Relaxed structures from a DFT study of interstitial H near the interface of amorphous ZrO2 on amorphous Al2O3

They can include metastable forms and reference structures, such as a clean host or a free molecule. Learned potentials proposed many of the starting structures, and made any amorphous part.

A periodic cell (Al52HO158Zr40, charge +1), relaxed in r2SCAN:
251
Lattice="11 0 0 0 11 0 0 0 23.5601" pbc="T T T"
O 0.705 4.502 0.133
Al 3.273 7.131 0.097
Zr 0.013 6.555 0.154
Zr 4.621 2.228 0.428
O 7.109 7.281 0.435
Zr 1.121 9.46 0.398
O 9.615 3.083 0.512
O 2.315 0.141 0.585
O 3.717 5.4 0.553
Zr 8.137 1.776 0.84
O 10.113 8.289 1.049
Zr 8.046 8.922 1.083
Zr 4.49 9.969 1.062
O 1.678 7.542 1.26
O 4.382 7.757 1.425
O 8.625 10.93 1.409
O 7.419 4.998 1.57
O 0.855 1.937 1.662
O 6.323 9.825 1.775
Zr 5.326 5.762 1.892
O 4.349 1.05 1.997
O 4.99 3.648 2.001
O 10.212 5.861 2.103
Zr 0.005 3.801 2.16
O 0.767 9.799 2.404
O 6.963 1.6 2.59
O 3.332 9.854 2.721
Zr 2.086 0.589 2.773
O 1.612 4.314 3.087
Zr 10.633 8.043 3.067
O 8.503 8.932 3.127
Zr 2.97 7.917 3.268
Zr 8.278 5.336 3.38
O 3.933 6.123 3.388
O 6.648 6.705 3.36
Zr 7.422 10.775 3.5
Zr 5.19 2.366 3.596
O 9.485 3.598 3.559
O 1.241 7.057 3.916
O 3.304 1.58 4.123
O 9.095 0.749 4.18
O 6.935 3.921 4.211
O 9.374 6.939 4.397
O 0.988 0.747 4.477
O 6.028 9.541 4.459
Zr 2.657 4.982 4.63
O 4.401 3.887 4.711
Zr 7.441 7.935 4.876
Zr 8.353 2.505 5.019
O 10.879 8.958 4.976
O 6.511 1.404 5.12
O 3.419 8.372 5.178
Zr 10.408 10.842 5.514
O 8.429 9.715 5.618
O 1.81 3.391 5.671
O 7.484 5.98 5.722
Zr 2.354 1.409 5.989
Zr 5.805 4.738 6.004
Zr 10.88 7.146 6.074
O 1.575 5.916 6.173
Zr 4.766 9.447 6.161
O 4.168 0.419 6.293
O 10.027 1.973 6.285
O 10.165 5.173 6.3
O 4.137 5.898 6.449
O 7.678 3.456 6.712
O 6.5 8.318 6.673
O 1.312 10.864 6.784
O 4.834 3.242 7.219
Zr 0.713 4.128 7.224
Zr 5.752 1.419 7.48
Zr 8.461 5.249 7.543
O 1.084 8.087 7.46
O 9.346 7.343 7.641
Zr 7.811 9.71 7.571
O 9.926 10.461 7.565
O 7.783 0.821 7.668
Zr 2.866 6.904 7.681
O 1.531 2.326 7.946
O 5.818 10.361 7.949
O 6.396 5.277 8.002
O 3.748 8.745 7.985
Zr 9.558 1.625 8.263
O 9.976 3.753 8.435
Zr 0.738 9.877 8.45
O 1.534 5.453 8.557
O 3.939 1.003 8.874
Zr 5.077 4.192 9.065
O 6.139 2.398 9.28
O 4.074 6.05 9.446
O 10.978 0.734 9.547
O 8.396 9.329 9.496
O 8.569 5.607 9.575
Zr 4.296 10.065 9.555
Zr 2.236 1.775 9.794
O 3.189 3.632 9.842
Zr 9.454 7.471 9.897
O 2.174 10.424 9.852
O 0.053 8.72 10.041
O 8.927 2.195 10.138
O 5.779 8.518 10.172
O 2.293 7.429 10.311
Zr 2.105 5.353 10.508
O 0.77 3.752 10.642
Zr 9.579 4.088 10.62
O 5.807 10.976 10.692
O 5.579 4.041 11.121
O 10.627 6.104 11.091
Zr 4.466 7.29 11.085
Zr 5.636 1.898 11.236
Zr 7.273 9.65 11.174
Zr 10.133 0.893 11.479
O 3.72 1.539 11.525
O 3.679 9.14 11.502
O 8.443 7.872 11.582
Zr 1.543 8.986 11.555
O 1.26 1.477 11.77
O 8.145 0.421 11.957
O 8.218 4.475 12.158
O 3.25 5.928 12.231
O 6.158 6.606 12.217
O 10.148 2.76 12.309
Al 6.501 4.88 12.292
O 10.887 10.121 12.289
Al 0.848 3.216 12.359
Al 2.677 1.276 12.948
Al 10.752 6.33 12.862
O 1.121 7.492 13.029
O 6.332 2.036 13.119
Al 7.559 7.38 13.103
O 0.655 4.833 13.2
O 6.986 9.131 13.155
O 2.085 10.452 13.328
O 2.191 2.966 13.53
Al 8.025 1.338 13.581
O 9.086 6.356 13.69
Al 2.711 6.614 13.806
O 9.771 0.733 13.893
O 6.611 4.712 14.048
Al 0.28 10.664 14.023
O 4.027 0.745 14.105
Al 8.388 4.569 14.122
O 3.529 8.189 14.141
Al 3.549 9.974 14.297
O 8.604 2.834 14.479
Al 5.541 1.445 14.698
O 7.042 0.426 14.809
Al 1.491 4.118 14.808
O 4.349 5.936 14.766
Al 6.889 9.654 14.84
O 6.763 7.409 14.927
O 0.886 1.195 15.008
Al 10.2 2.129 15.063
O 1.896 5.849 15.248
Al 4.901 7.59 15.203
Al 5.419 4.701 15.325
O 5.156 9.555 15.347
O 10.905 9.646 15.425
O 10.807 3.832 15.462
O 5.203 2.963 15.572
O 8.28 9.179 15.832
O 2.825 10.51 15.936
O 8.392 5.225 15.962
Al 2.22 1.401 16.134
Al 8.203 7.301 16.088
O 2.356 3.222 16.15
H 2.117 9.954 16.294
O 9.972 7.051 16.375
O 9.674 1.246 16.516
Al 10.191 5.15 16.599
Al 9.317 10.455 16.551
Al 0.002 8.429 16.702
O 5.072 0.794 16.815
O 4.402 7.661 16.901
Al 2.137 6.204 16.989
O 5.873 4.982 17.079
Al 4.447 10.151 17.091
Al 5.441 2.421 17.274
O 1.615 7.92 17.314
O 7.18 2.812 17.549
Al 7.629 4.624 17.507
O 0.641 5.477 17.558
O 7.412 7.219 17.708
O 8.025 0.02 17.815
Al 8.532 1.704 17.754
O 10.318 9.686 17.823
O 2.491 1.496 17.852
Al 2.526 3.367 17.948
O 9.505 4.276 18.049
O 3.185 5.204 18.016
Al 5.704 7.718 18.055
O 5.694 9.483 18.218
O 3.053 10.033 18.336
O 4.378 3.154 18.537
Al 4.892 5.022 18.616
Al 2.18 8.628 18.863
Al 7.082 10.198 19.008
O 1.152 3.53 19.115
O 7.615 5.111 19.246
O 9.129 2.058 19.343
Al 0.138 5.051 19.254
Al 2.696 0.478 19.402
O 5.324 6.628 19.359
Al 10.7 10.361 19.424
Al 8.057 6.913 19.471
O 9.799 6.765 19.629
O 0.875 0.611 19.7
Al 8.799 3.831 19.777
O 7.772 8.791 19.779
O 0.705 8.965 19.802
O 1.173 6.23 20.143
O 3.071 7.914 20.165
O 6.718 0.436 20.276
O 2.754 1.989 20.401
Al 0.993 2.285 20.372
O 5.311 4.442 20.399
Al 3.964 3.213 20.578
Al 0.043 7.531 20.586
O 9.457 10.789 20.571
Al 8.271 1.297 20.742
O 10.249 4.237 20.725
O 3.756 10.62 20.722
Al 2.715 6.304 21.021
O 7.828 3.054 21.069
Al 5.707 6.064 21.168
O 7.289 6.894 21.186
O 2.969 4.51 21.348
Al 5.275 0.269 21.436
Al 3.972 8.866 21.392
Al 7.263 8.62 21.48
O 5.057 2.216 21.575
O 5.681 9.344 21.662
Al 6.367 3.438 21.868
O 4.323 6.938 21.94
O 0.435 2.397 22.075
O 0.04 8.05 22.278
Al 9.521 10.625 22.332
O 8.463 1.012 22.496
Al 10.325 3.841 22.55
O 6.333 5.048 22.591
O 8.41 9.293 22.615
O 1.938 6.347 22.652
O 9.39 5.486 22.932
O 3.115 8.92 23.04
Al 2.468 4.535 23.117
O 0.066 10.951 23.064
O 5.076 0.327 23.21
O 2.744 2.758 23.423
Al 1.251 1.518 23.489
O 6.566 2.672 23.51
Al 7.714 5.712 23.491

A periodic cell (Al52HO158Zr40, charge +1), relaxed in r2SCAN:
251
Lattice="11 0 0 0 11 0 0 0 23.5601" pbc="T T T"
Al 7.723 5.679 0.001
Al 3.259 7.143 0.102
O 0.678 4.513 0.159
Zr 10.993 6.558 0.197
Zr 4.603 2.292 0.444
Zr 1.063 9.477 0.396
O 3.719 5.414 0.543
O 2.274 0.155 0.575
O 9.567 3.101 0.551
O 7.03 7.199 0.574
Zr 8.091 1.779 0.804
O 10.034 8.287 1.043
Zr 7.978 8.905 1.024
Zr 4.444 10.003 1.052
O 1.608 7.555 1.304
O 8.577 10.915 1.35
O 4.343 7.786 1.426
O 7.421 4.943 1.614
O 0.822 1.94 1.671
O 6.277 9.82 1.756
Zr 5.35 5.815 1.891
O 4.305 1.083 1.992
O 4.995 3.676 2.01
O 10.186 5.855 2.112
Zr 10.989 3.796 2.183
O 0.714 9.825 2.394
O 6.936 1.587 2.556
O 3.295 9.87 2.718
Zr 2.077 0.609 2.774
O 1.618 4.32 3.06
Zr 10.606 8.063 3.05
O 8.462 8.926 3.093
Zr 2.94 7.928 3.274
Zr 8.277 5.319 3.422
O 3.915 6.149 3.371
O 6.621 6.675 3.397
Zr 7.411 10.764 3.461
Zr 5.194 2.376 3.594
O 9.499 3.598 3.604
O 1.214 7.054 3.942
O 3.318 1.583 4.131
O 9.084 0.716 4.171
O 6.943 3.883 4.223
O 9.383 6.956 4.391
O 0.993 0.752 4.473
O 6.046 9.546 4.461
Zr 2.669 4.976 4.604
O 4.412 3.908 4.696
Zr 7.46 7.933 4.873
Zr 8.372 2.475 5.028
O 10.904 8.961 4.954
O 6.512 1.394 5.117
O 3.423 8.386 5.171
Zr 10.426 10.828 5.511
O 1.815 3.382 5.632
O 8.472 9.668 5.626
O 7.545 5.944 5.685
Zr 2.372 1.402 5.986
Zr 5.833 4.751 5.982
Zr 10.94 7.132 6.031
O 1.632 5.903 6.172
Zr 4.785 9.436 6.159
O 4.188 0.408 6.308
O 10.065 1.941 6.269
O 10.223 5.16 6.283
O 4.186 5.912 6.452
O 7.737 3.428 6.719
O 6.519 8.29 6.662
O 1.35 10.837 6.764
O 4.892 3.24 7.182
Zr 0.768 4.113 7.215
Zr 5.8 1.405 7.431
O 1.114 8.07 7.447
Zr 8.521 5.223 7.522
O 7.826 0.786 7.622
O 9.386 7.314 7.623
Zr 7.853 9.671 7.565
O 9.976 10.441 7.567
Zr 2.9 6.896 7.688
O 1.635 2.312 7.909
O 5.865 10.343 7.939
O 6.455 5.293 7.966
O 3.779 8.741 7.983
Zr 9.595 1.589 8.243
O 10.053 3.707 8.419
Zr 0.812 9.864 8.446
O 1.561 5.446 8.556
O 4.066 1.009 8.919
Zr 5.131 4.21 9.019
O 6.241 2.42 9.21
O 4.128 6.049 9.414
O 0.072 0.731 9.511
O 8.482 9.283 9.472
O 8.658 5.557 9.551
Zr 4.372 10.042 9.553
Zr 2.297 1.774 9.791
O 3.251 3.643 9.773
Zr 9.563 7.42 9.848
O 2.26 10.415 9.84
O 8.98 2.148 10.113
O 0.13 8.712 10.05
O 5.848 8.484 10.154
O 2.346 7.404 10.289
Zr 2.15 5.325 10.498
O 0.874 3.663 10.636
Zr 9.646 4.025 10.602
O 5.892 10.931 10.722
Zr 5.667 1.881 11.085
O 5.62 4.049 11.061
O 10.753 6.024 11.055
Zr 4.538 7.248 11.065
Zr 7.375 9.589 11.15
Zr 10.252 0.815 11.447
O 3.748 1.611 11.459
O 8.528 7.766 11.51
O 3.748 9.091 11.502
Zr 1.63 8.935 11.574
O 1.342 1.405 11.776
O 8.291 0.33 11.917
O 8.276 4.449 12.136
O 3.302 5.919 12.221
O 6.226 6.561 12.22
O 10.213 2.699 12.263
Al 6.551 4.818 12.274
O 0.016 10.084 12.311
Al 0.927 3.133 12.364
Al 10.843 6.247 12.833
Al 2.802 1.199 12.922
O 6.538 2.109 12.909
O 1.18 7.432 13.017
Al 7.69 7.304 13.063
O 7.24 9.073 13.129
O 0.739 4.748 13.2
Al 8.185 1.352 13.475
O 2.186 10.468 13.46
O 2.255 2.863 13.573
O 9.198 6.273 13.657
O 4.314 0.663 13.82
Al 2.771 6.587 13.822
O 9.873 0.728 13.865
O 6.639 4.57 14.038
Al 8.438 4.533 14.106
Al 0.377 10.66 14.06
O 3.506 8.154 14.27
Al 5.698 1.542 14.38
Al 3.704 10.005 14.443
O 8.697 2.815 14.452
O 7.114 0.49 14.709
O 4.433 5.87 14.699
Al 6.994 9.721 14.74
Al 1.543 4.051 14.822
O 6.912 7.229 14.827
Al 5.09 7.546 15.023
O 0.891 1.177 15.108
Al 10.255 2.096 15.09
O 5.332 9.407 15.1
Al 5.432 4.589 15.304
O 1.954 5.787 15.25
O 10.849 9.64 15.4
O 10.864 3.804 15.502
O 5.261 2.771 15.605
O 8.447 5.181 15.945
O 8.243 9.159 15.861
Al 8.262 7.282 16.041
O 3.218 10.872 15.983
Al 2.217 1.367 16.211
O 2.399 3.192 16.206
O 10.03 7.062 16.333
O 9.693 1.213 16.523
Al 10.208 5.144 16.581
Al 9.319 10.42 16.558
Al 0.072 8.453 16.663
O 4.73 7.422 16.831
H 4.057 8.105 16.939
Al 2.091 6.168 16.98
O 5.828 4.813 17.089
O 1.686 7.901 17.325
Al 5.561 2.575 17.406
Al 7.643 4.737 17.525
Al 4.067 10.737 17.518
O 7.315 2.901 17.57
O 0.62 5.504 17.564
Al 8.56 1.689 17.744
O 7.456 7.032 17.65
O 7.992 0.027 17.781
O 5.397 0.881 17.813
O 10.339 9.668 17.818
O 2.625 1.479 17.945
Al 2.567 3.382 17.986
O 3.167 5.27 18.033
O 9.538 4.382 18.127
O 5.263 9.521 18.073
Al 5.922 7.903 18.21
O 2.714 10.122 18.501
O 4.344 3.254 18.622
Al 4.861 5.104 18.643
Al 6.584 10.564 18.703
Al 2.023 8.62 18.938
O 1.144 3.547 19.076
Al 0.104 5.038 19.228
O 9.145 2.015 19.349
O 7.575 5.082 19.307
O 5.349 6.687 19.347
O 7.2 8.847 19.424
Al 10.608 10.38 19.427
Al 7.981 6.854 19.479
Al 2.497 0.538 19.605
O 9.687 6.876 19.693
O 0.699 0.713 19.756
Al 8.772 3.787 19.772
O 0.595 8.992 19.889
O 1.074 6.254 20.167
O 3.001 7.926 20.184
O 6.618 0.433 20.304
Al 0.836 2.41 20.417
O 2.612 2.066 20.513
O 5.238 4.527 20.458
O 9.309 10.671 20.55
Al 3.885 3.263 20.594
Al 8.198 1.248 20.708
O 10.262 4.149 20.722
Al 10.946 7.55 20.655
O 3.642 10.676 20.794
O 7.743 3.01 20.999
Al 2.64 6.324 21.04
O 7.244 7.066 21.144
Al 5.699 6.149 21.195
Al 7.138 8.822 21.238
O 2.881 4.547 21.359
Al 3.885 8.896 21.418
Al 5.184 0.328 21.47
O 4.986 2.265 21.576
O 5.563 9.411 21.699
Al 6.32 3.488 21.822
O 4.279 6.976 21.95
O 0.373 2.41 22.149
O 0 8.064 22.335
Al 9.45 10.595 22.326
O 8.451 1.029 22.462
O 6.398 5.104 22.549
O 8.267 9.293 22.535
Al 10.295 3.845 22.601
O 1.901 6.374 22.685
O 9.373 5.485 22.923
O 0.009 10.929 23.032
Al 2.438 4.557 23.143
O 3.047 8.932 23.061
O 5.055 0.391 23.239
O 2.715 2.787 23.45
Al 1.235 1.538 23.503
O 6.545 2.723 23.471

A periodic cell (Al52HO158Zr40, charge -1), relaxed in r2SCAN:
251
Lattice="11 0 0 0 11 0 0 0 23.5601" pbc="T T T"
O 0.728 4.522 0.117
Zr 0.045 6.57 0.181
Zr 4.644 2.255 0.433
Zr 1.129 9.483 0.376
O 2.322 0.165 0.534
O 9.615 3.093 0.503
O 3.877 5.36 0.523
O 7.027 7.21 0.514
Zr 8.128 1.78 0.789
O 9.973 8.226 1.029
Zr 7.99 8.886 1.041
Zr 4.465 10.011 1.079
O 8.557 10.919 1.391
O 1.41 7.63 1.495
O 4.369 7.724 1.48
O 0.857 1.95 1.636
O 7.456 4.963 1.596
O 6.279 9.787 1.793
Zr 5.404 5.745 1.941
O 4.318 1.046 2.001
O 5.02 3.633 2.039
O 10.21 5.804 2.112
Zr 0.007 3.806 2.153
O 0.626 9.949 2.324
O 6.947 1.603 2.559
O 3.22 9.827 2.687
Zr 2.049 0.61 2.753
Zr 10.678 8.108 2.996
O 1.638 4.321 3.058
O 8.494 8.954 3.104
Zr 2.97 7.876 3.27
Zr 8.346 5.35 3.395
O 3.952 6.1 3.41
O 6.685 6.704 3.378
Zr 7.44 10.779 3.431
Zr 5.191 2.344 3.614
O 9.519 3.592 3.583
O 1.232 7.056 4.017
O 3.296 1.579 4.121
O 9.079 0.744 4.19
O 6.969 3.936 4.212
O 9.426 6.98 4.362
O 0.976 0.772 4.466
O 6.074 9.585 4.471
Zr 2.683 4.943 4.622
O 4.427 3.876 4.73
Zr 7.499 7.958 4.872
O 10.941 9.006 4.913
Zr 8.364 2.512 5.028
O 6.5 1.45 5.142
O 3.465 8.39 5.146
Zr 10.414 10.844 5.518
O 1.796 3.381 5.647
O 8.502 9.671 5.646
O 7.559 5.993 5.696
Zr 2.35 1.404 5.983
Zr 5.864 4.758 5.991
Zr 10.999 7.154 5.975
O 1.661 5.895 6.183
Zr 4.801 9.456 6.154
O 4.174 0.426 6.303
O 10.051 1.979 6.278
O 10.235 5.216 6.29
O 4.204 5.919 6.476
O 7.741 3.488 6.71
O 6.527 8.318 6.66
O 1.319 10.855 6.764
O 4.896 3.272 7.205
Zr 0.755 4.142 7.235
O 1.122 8.094 7.421
Zr 5.773 1.43 7.466
Zr 8.527 5.303 7.534
O 7.806 0.822 7.638
Zr 7.845 9.695 7.582
O 9.948 10.476 7.58
Zr 2.91 6.908 7.697
O 9.356 7.367 7.66
O 1.589 2.33 7.92
O 5.85 10.363 7.938
O 6.457 5.322 7.971
O 3.773 8.759 7.967
Zr 9.573 1.638 8.252
O 10.025 3.773 8.428
Zr 0.763 9.876 8.452
O 1.551 5.481 8.562
O 4.025 1.038 8.907
Zr 5.126 4.255 9.037
O 6.208 2.449 9.239
O 4.116 6.09 9.45
O 0.019 0.764 9.521
O 8.416 9.333 9.508
Zr 4.323 10.07 9.545
O 8.597 5.619 9.57
Zr 2.247 1.796 9.803
O 3.242 3.659 9.763
O 2.206 10.464 9.803
Zr 9.479 7.476 9.9
O 0.087 8.717 10.036
O 8.949 2.203 10.117
O 5.79 8.522 10.178
O 2.314 7.436 10.317
Zr 2.151 5.345 10.507
O 0.856 3.72 10.638
Zr 9.602 4.098 10.628
O 5.831 10.982 10.698
Zr 5.601 1.921 11.118
O 5.585 4.075 11.084
O 10.656 6.079 11.092
Zr 4.474 7.317 11.126
Zr 7.294 9.648 11.195
Zr 10.168 0.902 11.462
O 3.686 1.612 11.473
O 3.681 9.177 11.459
O 8.462 7.873 11.592
Zr 1.562 8.971 11.597
O 1.272 1.454 11.779
O 8.191 0.394 11.926
O 8.229 4.486 12.13
O 3.246 5.917 12.212
O 6.177 6.59 12.217
O 10.18 2.794 12.259
Al 6.511 4.854 12.302
O 10.921 10.13 12.261
Al 0.893 3.208 12.377
Al 2.717 1.233 12.939
Al 10.783 6.298 12.872
O 6.43 2.131 12.955
O 1.128 7.486 13.028
Al 7.573 7.369 13.116
O 0.705 4.816 13.215
O 6.984 9.125 13.166
O 2.089 10.457 13.391
Al 8.087 1.386 13.513
O 2.225 2.921 13.547
O 9.115 6.329 13.672
O 9.809 0.812 13.797
Al 2.749 6.563 13.844
O 4.21 0.65 13.858
Al 0.275 10.7 14.018
O 6.617 4.634 14.058
O 3.576 8.172 14.075
Al 8.402 4.595 14.162
Al 5.593 1.536 14.431
O 8.642 2.863 14.445
Al 3.558 9.991 14.43
O 4.39 5.856 14.63
O 7.024 0.489 14.716
Al 6.83 9.721 14.831
Al 1.544 4.09 14.879
O 6.787 7.309 14.878
O 0.833 1.177 15.048
Al 10.22 2.16 15.071
Al 4.931 7.529 15.133
Al 5.393 4.622 15.324
O 1.959 5.815 15.299
O 10.65 9.686 15.301
O 5.165 9.495 15.394
O 10.834 3.862 15.508
O 5.215 2.827 15.584
O 8.147 9.188 15.863
O 8.422 5.224 15.97
O 3.008 10.715 15.964
O 2.344 3.078 16.149
Al 8.171 7.319 16.09
Al 2.145 1.255 16.228
O 9.938 7.114 16.359
O 9.604 1.255 16.458
Al 9.255 10.458 16.497
Al 10.25 5.237 16.636
Al 10.997 8.525 16.585
O 4.371 7.367 16.787
O 1.592 8.1 17.034
O 5.864 4.899 17.061
Al 2.259 6.365 17.099
Al 4.304 10.246 17.187
Al 5.494 2.369 17.346
O 5.254 0.697 17.384
Al 7.635 4.668 17.513
O 7.229 2.85 17.562
O 0.672 5.623 17.63
Al 8.52 1.686 17.742
O 7.349 7.137 17.686
O 10.299 9.758 17.742
O 7.982 0.025 17.78
O 3.208 4.992 17.848
O 2.437 1.462 17.941
Al 2.51 3.306 17.928
Al 5.599 7.593 17.985
O 9.544 4.363 18.094
O 5.553 9.322 18.186
O 3.007 9.976 18.457
O 4.405 3.083 18.612
Al 4.838 4.932 18.581
H 2.74 6.966 18.608
Al 2.171 8.464 18.795
Al 6.89 10.233 18.864
O 1.122 3.527 19.105
O 9.167 2.039 19.313
Al 0.13 5.062 19.27
O 7.595 5.12 19.266
O 5.203 6.551 19.331
Al 8.034 6.955 19.442
Al 10.685 10.324 19.37
Al 2.657 0.445 19.463
O 9.746 6.795 19.699
O 0.619 8.877 19.674
O 7.698 8.861 19.664
O 0.839 0.573 19.773
Al 8.786 3.821 19.76
O 6.689 0.419 20.254
Al 0.947 2.278 20.359
O 5.314 4.405 20.427
O 1.073 6.154 20.366
O 2.7 2.002 20.458
O 2.841 8.079 20.473
Al 3.929 3.212 20.585
Al 0.018 7.548 20.618
O 9.451 10.751 20.554
Al 8.268 1.249 20.683
O 10.211 4.202 20.742
O 3.742 10.706 20.814
O 7.786 2.989 20.996
Al 5.732 6.052 21.104
Al 2.675 6.378 21.081
O 7.238 6.984 21.119
O 2.977 4.564 21.379
Al 7.229 8.714 21.359
Al 3.932 8.995 21.441
Al 5.289 0.322 21.458
O 5.023 2.225 21.618
O 5.658 9.396 21.69
Al 6.356 3.451 21.806
O 4.399 6.938 21.929
O 0.431 2.405 22.085
O 0.107 8.102 22.324
Al 9.513 10.599 22.306
O 8.455 0.995 22.466
Al 10.342 3.859 22.542
O 6.438 5.059 22.52
O 8.369 9.276 22.581
O 2.046 6.418 22.823
O 9.412 5.519 22.95
Al 2.514 4.563 23.143
O 3.191 8.919 23.15
O 0.042 10.947 23.068
O 5.135 0.358 23.253
Al 1.267 1.543 23.464
O 6.578 2.717 23.489
O 2.762 2.787 23.454
Al 7.737 5.691 23.517
Al 3.568 7.096 23.552
